Relaxed structures: Im-3m Li(110) on I4/m Ti4O5(001)

15 cells of Li(110) on 3 of Ti4O5(001), with [1-1-5] along [110]; the film is strained by +3.9% and −2.0% in the plane and −1.3% along its normal. The learned potential PET-MAD placed the film on the substrate, for up to three pairs of terminations. DFT then relaxed up to 6 Å on each side of the interface, with the rest of the substrate held and the rest of the film rigid, and the same atoms of each slab alone.

The interface (Li75O90Ti72), relaxed in r2SCAN+rVV10:
237
Lattice="6.5905 6.5905 0 -13.1809 6.5905 0 0 0 34.56" pbc="T T F"
O -0.625 2.101 6.517
O -3.309 3.294 6.507
O 3.282 3.294 6.507
O -6.001 4.484 6.507
O 0.589 4.484 6.507
O -8.676 5.875 6.511
O -2.086 5.875 6.511
O 4.505 5.875 6.511
O -11.118 7.3 6.508
O -4.528 7.3 6.508
O 2.063 7.3 6.508
O -7.215 8.691 6.517
O -0.625 8.691 6.517
O -3.309 9.884 6.507
O -6.001 11.074 6.507
Ti -2.495 1.274 6.774
Ti 1.371 2.575 6.751
Ti -7.986 4.013 6.752
Ti -1.395 4.013 6.752
Ti -4.127 5.297 6.778
Ti 2.463 5.297 6.778
Ti -9.086 7.865 6.774
Ti -2.495 7.865 6.774
Ti -5.219 9.165 6.751
Ti 1.371 9.165 6.751
Ti -7.986 10.604 6.752
Ti -4.127 11.888 6.778
Ti -0.79 1.863 8.602
Ti -5.82 4.711 8.591
Ti 0.771 4.711 8.591
Ti -8.502 6.03 8.592
Ti -1.912 6.03 8.592
Ti 4.679 6.03 8.592
Ti -11.288 7.155 8.592
Ti -4.697 7.155 8.592
Ti 1.893 7.155 8.592
Ti -7.38 8.453 8.602
Ti -0.79 8.453 8.602
Ti -5.82 11.301 8.591
O 1.233 2.61 8.682
O -7.845 3.976 8.681
O -1.255 3.976 8.681
O -6.598 6.585 8.678
O -0.007 6.585 8.678
O 6.583 6.585 8.678
O -5.358 9.201 8.682
O 1.233 9.201 8.682
O -7.845 10.566 8.681
O -10.42 5.234 8.765
O -3.829 5.234 8.765
O 2.761 5.234 8.765
O -9.376 7.953 8.758
O -2.786 7.953 8.758
O 3.804 7.953 8.758
O -0.589 2.01 10.719
O -6.012 4.576 10.718
O 0.578 4.576 10.718
O -8.652 5.95 10.732
O -2.061 5.95 10.732
O 4.529 5.95 10.732
O -11.129 7.228 10.732
O -4.538 7.228 10.732
O 2.052 7.228 10.732
O -7.179 8.601 10.719
O -0.589 8.601 10.719
O -6.012 11.166 10.718
Ti -2.561 1.425 10.763
Ti -5.181 2.635 10.771
Ti 1.41 2.635 10.771
O -3.299 3.291 10.79
O 3.292 3.291 10.79
Ti -1.42 3.954 10.773
Ti -4.037 5.154 10.773
Ti 2.553 5.154 10.773
Ti -9.151 8.016 10.763
Ti -2.561 8.016 10.763
Ti -5.181 9.225 10.771
O -3.299 9.881 10.79
Ti -8.011 10.544 10.773
Ti -1.42 10.544 10.773
Ti -4.037 11.745 10.773
Ti -5.858 4.711 12.739
Ti 0.754 4.666 12.738
Ti -0.726 8.433 12.745
Ti -7.332 8.502 12.741
Ti -5.845 11.307 12.748
O 0.002 0.003 12.807
Ti -0.753 1.878 12.752
O -1.252 3.913 12.843
O -10.47 5.335 12.829
O -3.893 5.349 12.848
Ti -8.456 5.878 12.789
Ti -1.867 5.897 12.759
Ti 4.726 5.891 12.767
O -6.598 6.604 12.799
O 0.014 6.556 12.8
Ti -11.316 7.3 12.765
Ti -4.734 7.301 12.762
Ti 1.855 7.312 12.77
O -9.292 7.842 12.846
O -2.709 7.842 12.836
O 3.869 7.856 12.827
O -5.338 9.28 12.843
O -1.255 10.482 12.811
O -5.351 2.686 12.85
O 1.234 2.663 12.868
O 2.702 5.343 12.85
O -7.829 10.517 12.866
O -5.986 4.544 14.846
O -2.035 5.968 14.844
O -4.56 7.222 14.845
O 2.023 7.171 14.849
O -0.61 8.638 14.844
Ti -2.624 1.427 14.91
O -0.642 2.038 14.855
Ti -8.017 4.042 14.869
Ti -1.379 4.012 14.944
O 0.617 4.54 14.859
O -8.597 6.025 14.853
O 4.543 6.015 14.856
O -11.124 7.186 14.862
O -7.201 8.648 14.864
Ti -5.219 9.175 14.946
O -5.946 11.148 14.854
Ti -3.957 11.771 14.911
Ti 1.357 2.551 15.031
O -3.307 3.341 14.976
O 3.294 3.293 14.997
Ti -4.044 5.241 14.992
Ti 2.594 5.183 14.972
Ti -2.553 7.948 14.968
Ti -9.163 8.001 14.984
Ti 1.396 9.155 14.971
O -3.298 9.848 14.955
Ti -7.959 10.64 15.022
Ti -0.596 1.914 16.926
Ti -5.892 4.728 16.896
Ti 0.703 4.702 16.921
Ti -8.471 5.868 16.91
Ti 4.723 5.856 16.924
Ti -1.894 5.959 16.909
Ti -4.684 7.247 16.912
Ti -11.31 7.336 16.934
Ti 1.877 7.351 16.911
Ti -7.296 8.48 16.929
Ti -0.69 8.492 16.901
O -1.296 10.49 16.888
Ti -5.97 11.279 16.928
O -2.652 1.325 16.954
O -5.281 2.74 17.041
O -1.309 3.916 16.994
O -10.515 5.271 16.957
O 2.692 5.319 17.023
O -6.601 6.592 17.038
O 0.016 6.596 16.999
O -9.288 7.894 17.041
O -2.702 7.958 17.043
O -5.278 9.277 16.994
O 0.002 0.003 17.052
O 1.37 2.747 17.106
Li -3.282 3.313 17.093
O -3.865 5.261 17.056
Li -3.251 9.901 17.088
O -7.944 10.449 17.096
Li 3.3 3.301 17.159
Li -10.578 5.29 18.847
Li -2.602 1.31 18.857
Li -1.256 3.949 18.904
Li -3.903 5.343 18.942
Li 2.681 5.422 18.933
Li -9.252 7.791 18.936
Li -5.339 9.218 18.892
Li 1.299 2.727 19.036
Li -5.485 2.764 18.963
Li -0.012 6.602 19.008
Li -2.609 7.924 18.953
Li -7.867 10.469 19.035
Li -6.55 6.539 19.057
Li -13.167 6.596 19.102
Li -8.487 4.528 20.591
Li -0.695 2.231 21.116
Li 4.55 5.94 21.08
Li -10.951 7.095 21.066
Li -7.429 8.082 21.129
Li -9.912 9.855 21.133
Li -5.711 10.896 21.101
Li -5.499 4.754 21.225
Li 0.947 5.193 21.162
Li -2.23 5.312 21.184
Li -4.251 7.826 21.174
Li -0.715 8.301 21.187
Li 2.535 8.436 21.189
Li -2.069 1.06 23.614
Li 1.006 1.499 23.614
Li -6.463 3.257 23.614
Li -3.387 3.696 23.614
Li -0.312 4.135 23.614
Li 2.764 4.575 23.614
Li -10.857 5.453 23.614
Li -7.781 5.893 23.614
Li -4.705 6.332 23.614
Li -1.63 6.771 23.614
Li 1.446 7.211 23.614
Li -9.099 8.529 23.614
Li -6.024 8.968 23.614
Li -2.948 9.408 23.614
Li -7.342 11.604 23.614
Li -4.276 2.164 26.006
Li -1.2 2.603 26.006
Li 1.875 3.043 26.006
Li -8.669 4.361 26.006
Li -5.594 4.8 26.006
Li -2.518 5.24 26.006
Li 0.557 5.679 26.006
Li 3.633 6.118 26.006
Li -13.063 6.558 26.006
Li -9.988 6.997 26.006
Li -6.912 7.436 26.006
Li -3.837 7.876 26.006
Li -0.761 8.315 26.006
Li -8.23 10.073 26.006
Li -5.155 10.512 26.006
Li -2.076 1.062 28.344
Li 1 1.501 28.344
Li -6.47 3.258 28.344
Li -3.394 3.698 28.344
Li -0.319 4.137 28.344
Li 2.757 4.576 28.344
Li -10.863 5.455 28.344
Li -7.788 5.894 28.344
Li -4.712 6.334 28.344
Li -1.637 6.773 28.344
Li 1.439 7.213 28.344
Li -9.106 8.531 28.344
Li -6.03 8.97 28.344
Li -2.955 9.409 28.344
Li -7.349 11.606 28.344

The strained slab of Im-3m Li(110) alone (Li75), relaxed in r2SCAN+rVV10:
75
Lattice="6.5905 6.5905 0 -13.1809 6.5905 0 0 0 23.04" pbc="T T F"
Li -2.069 1.119 6.793
Li 1.006 1.558 6.793
Li -6.463 3.316 6.793
Li -3.387 3.755 6.793
Li -0.312 4.194 6.793
Li 2.764 4.634 6.793
Li -10.856 5.513 6.793
Li -7.781 5.952 6.793
Li -4.705 6.391 6.793
Li -1.63 6.831 6.793
Li 1.446 7.27 6.793
Li -9.099 8.588 6.793
Li -6.023 9.027 6.793
Li -2.948 9.467 6.793
Li -7.341 11.664 6.793
Li -4.254 2.204 9.13
Li -1.178 2.643 9.13
Li 1.897 3.083 9.13
Li -8.647 4.401 9.13
Li -5.572 4.84 9.13
Li -2.496 5.279 9.13
Li 0.579 5.719 9.13
Li 3.655 6.158 9.13
Li -13.041 6.598 9.13
Li -9.965 7.037 9.13
Li -6.89 7.476 9.13
Li -3.814 7.916 9.13
Li -0.739 8.355 9.13
Li -8.208 10.113 9.13
Li -5.132 10.552 9.13
Li -2.057 1.099 11.517
Li 1.019 1.538 11.517
Li -6.45 3.296 11.517
Li -3.375 3.735 11.517
Li -0.299 4.174 11.517
Li 2.776 4.614 11.517
Li -10.844 5.492 11.517
Li -7.769 5.932 11.517
Li -4.693 6.371 11.517
Li -1.617 6.811 11.517
Li 1.458 7.25 11.517
Li -9.087 8.568 11.517
Li -6.011 9.007 11.517
Li -2.936 9.447 11.517
Li -7.329 11.643 11.517
Li -4.263 2.203 13.909
Li -1.188 2.643 13.909
Li 1.888 3.082 13.909
Li -8.657 4.4 13.909
Li -5.581 4.839 13.909
Li -2.506 5.279 13.909
Li 0.57 5.718 13.909
Li 3.645 6.157 13.909
Li -13.051 6.597 13.909
Li -9.975 7.036 13.909
Li -6.899 7.476 13.909
Li -3.824 7.915 13.909
Li -0.748 8.354 13.909
Li -8.218 10.112 13.909
Li -5.142 10.551 13.909
Li -2.064 1.101 16.247
Li 1.012 1.54 16.247
Li -6.457 3.297 16.247
Li -3.382 3.737 16.247
Li -0.306 4.176 16.247
Li 2.769 4.615 16.247
Li -10.851 5.494 16.247
Li -7.775 5.934 16.247
Li -4.7 6.373 16.247
Li -1.624 6.812 16.247
Li 1.451 7.252 16.247
Li -9.093 8.57 16.247
Li -6.018 9.009 16.247
Li -2.942 9.448 16.247
Li -7.336 11.645 16.247
